Relaxed structures: C2/m Ni3Sn4(001) on Fddd Sc2S3(111)

3 cells of Ni3Sn4(001) on 1 of Sc2S3(111), with [110] along [1-10]; the film is strained by +1.3% and −2.3% in the plane and +0.5% along its normal. The learned potential PET-MAD placed the film on the substrate, for up to three pairs of terminations. DFT then relaxed up to 6 Å on each side of the interface, with the rest of the substrate held and the rest of the film rigid, and the same atoms of each slab alone.

The interface (27 Ni, 48 S, 32 Sc and 36 Sn atoms), relaxed in r2SCAN+rVV10:
143
Lattice="6.3706 0 0 2.1405 11.4297 0 0 0 51.2" pbc="T T F"
S 7.88 8.367 6.591
S 0.203 0.517 7.706
Sc 1.22 6.447 7.892
S 3.232 2.327 8.225
S 6.492 4.271 8.644
Sc 7.775 9.824 8.553
S 3.302 5.975 9.15
Sc 2.149 0.36 9.251
Sc 5.377 1.959 9.405
S 6.532 7.724 9.687
Sc 2.264 3.767 10.044
S 3.312 9.528 10.129
S 6.544 11.221 10.368
Sc 5.45 5.56 10.604
S 1.062 1.648 11.024
Sc 2.255 7.328 11.095
S 4.357 3.444 11.451
S 1.215 5.164 11.969
Sc 2.197 10.919 12.007
S 4.294 6.867 12.497
S 7.605 8.75 12.965
Sc 3.287 4.702 13.443
S 4.324 10.456 13.502
S 5.402 0.744 13.991
Sc 3.287 8.292 14.423
S 2.216 2.616 14.502
Sc 6.472 10.021 14.895
S 5.368 4.345 14.954
Sc 1.146 0.422 15.394
S 2.279 6.086 15.358
Sc 4.332 2.181 15.874
S 5.339 7.946 15.911
S 2.25 9.688 16.314
Sc 1.146 4.012 16.374
Sc 4.332 5.741 16.846
S 5.402 11.417 16.766
S 6.447 1.859 17.277
S 3.295 3.577 17.766
Sc 4.332 9.331 17.825
S 6.384 5.283 18.303
S 3.324 7.166 18.771
Sc 5.377 3.118 19.249
S 6.413 8.871 19.308
S 3.261 10.59 19.797
Sc 5.377 6.707 20.228
S 4.306 1.032 20.308
Sc 2.191 8.436 20.7
S 1.087 2.76 20.76
S 4.369 4.502 21.163
Sc 5.377 10.268 21.2
Sc 6.421 0.596 21.68
S 7.429 6.362 21.716
S 4.34 8.104 22.12
Sc 3.236 2.428 22.18
S 7.492 9.832 22.572
Sc 6.421 4.157 22.651
S 2.166 0.274 23.083
S 5.385 1.993 23.572
Sc 6.421 7.746 23.631
S 2.103 3.698 24.109
S 5.404 5.574 24.578
Sc 1.095 1.524 25.022
S 2.121 7.253 25.103
S 5.325 8.995 25.574
Sc 1.071 5.115 26.023
S 2.214 10.843 26.069
Sc 4.241 6.847 26.476
S 3.179 1.181 26.608
S 6.411 2.892 26.925
Sc 7.447 8.708 26.957
Sc 4.329 10.415 27.507
S 3.102 4.812 27.616
Sc 5.348 0.711 27.926
S 6.345 6.542 27.892
Sc 2.039 2.589 28.362
S 3.213 8.238 28.394
S 6.44 10.059 28.818
S 1.088 0.442 29.314
Sc 1.929 6.27 29.393
S 0.916 4.006 30.098
Sn 4.674 1.398 31.191
Ni 0.664 0.046 31.433
Sn 1.935 9.08 31.439
Sn 3.594 5.175 31.503
Ni 4.121 7.711 31.506
Ni 5.739 3.763 31.551
Sn 6.329 6.455 32.005
Sn 5.024 10.063 31.959
Sn 1.578 2.316 32.135
Ni 7.188 10.841 32.949
Ni 3.754 3.163 33.012
Ni 2.231 6.954 32.972
Sn 0.909 0.029 34
Sn 5.931 3.894 34.043
Sn 4.415 7.744 34.021
Sn 3.983 1.133 34.534
Sn 2.555 4.941 34.531
Sn 7.474 8.776 34.522
Ni 1.712 2.483 34.746
Ni 6.64 6.321 34.672
Ni 5.224 10.131 34.708
Ni 2.03 0.464 36.346
Ni 6.991 4.274 36.346
Ni 5.581 8.084 36.346
Sn 6.095 1.816 36.467
Sn 4.684 5.626 36.467
Sn 3.274 9.436 36.467
Sn 2.764 2.882 37.092
Sn 1.354 6.692 37.092
Sn 6.314 10.502 37.092
Ni 4.959 3.61 38.044
Ni 3.549 7.42 38.044
Ni 2.139 11.23 38.044
Sn 2.191 0.533 38.995
Sn 7.151 4.343 38.995
Sn 5.741 8.152 38.995
Sn 5.232 1.598 39.619
Sn 3.822 5.408 39.619
Sn 2.412 9.218 39.619
Ni 2.926 2.951 39.74
Ni 1.516 6.761 39.74
Ni 6.477 10.571 39.74
Ni 3.28 0.916 41.379
Ni 1.87 4.726 41.379
Ni 6.83 8.536 41.379
Sn 1.005 2.272 41.548
Sn 5.965 6.082 41.548
Sn 4.555 9.892 41.548
Sn 4.027 3.33 42.067
Sn 2.617 7.139 42.067
Sn 7.578 10.949 42.067
Ni 1.308 0.243 43.086
Ni 6.268 4.053 43.086
Ni 4.858 7.862 43.086
Sn 3.484 0.933 44.156
Sn 2.074 4.743 44.156
Sn 7.034 8.553 44.156
Ni 4.258 3.361 44.517
Ni 2.848 7.171 44.517
Ni 7.809 10.981 44.517
Sn 6.465 1.991 44.624
Sn 5.055 5.801 44.624
Sn 3.645 9.611 44.624

The strained slab of C2/m Ni3Sn4(001) alone (27 Ni and 36 Sn atoms), relaxed in r2SCAN+rVV10:
63
Lattice="6.3706 0 0 2.1405 11.4297 0 0 0 26.88" pbc="T T F"
Sn 4.819 1.384 6.847
Sn 3.409 5.194 6.848
Sn 1.999 9.004 6.848
Ni 0.659 0.009 6.975
Ni 5.619 3.819 6.975
Ni 4.209 7.629 6.975
Sn 1.44 2.444 7.353
Sn 6.401 6.254 7.353
Sn 4.991 10.063 7.353
Ni 3.636 3.143 8.402
Ni 2.226 6.953 8.402
Ni 7.187 10.763 8.402
Sn 0.912 0.062 9.419
Sn 5.872 3.872 9.419
Sn 4.462 7.682 9.419
Sn 3.938 1.112 9.939
Sn 2.527 4.922 9.939
Sn 7.488 8.732 9.939
Ni 1.667 2.474 10.088
Ni 6.627 6.284 10.088
Ni 5.217 10.094 10.088
Ni 2.003 0.428 11.744
Ni 6.964 4.238 11.744
Ni 5.554 8.048 11.744
Sn 6.067 1.78 11.865
Sn 4.657 5.59 11.865
Sn 3.247 9.4 11.865
Sn 2.737 2.846 12.49
Sn 1.327 6.656 12.49
Sn 6.287 10.466 12.49
Ni 4.932 3.575 13.441
Ni 3.522 7.384 13.441
Ni 2.112 11.194 13.441
Sn 2.164 0.497 14.392
Sn 7.124 4.307 14.392
Sn 5.714 8.117 14.392
Sn 5.205 1.563 15.016
Sn 3.795 5.373 15.016
Sn 2.385 9.183 15.016
Ni 2.899 2.916 15.137
Ni 1.489 6.725 15.137
Ni 6.45 10.535 15.137
Ni 3.253 0.881 16.776
Ni 1.843 4.691 16.776
Ni 6.803 8.5 16.776
Sn 0.978 2.237 16.946
Sn 5.938 6.047 16.946
Sn 4.528 9.857 16.946
Sn 4 3.294 17.465
Sn 2.59 7.104 17.465
Sn 7.551 10.914 17.465
Ni 1.281 0.207 18.484
Ni 6.241 4.017 18.484
Ni 4.831 7.827 18.484
Sn 3.457 0.898 19.554
Sn 2.047 4.707 19.554
Sn 7.007 8.517 19.554
Ni 4.231 3.326 19.915
Ni 2.821 7.136 19.915
Ni 7.782 10.946 19.915
Sn 6.438 1.955 20.022
Sn 5.028 5.765 20.022
Sn 3.618 9.575 20.022
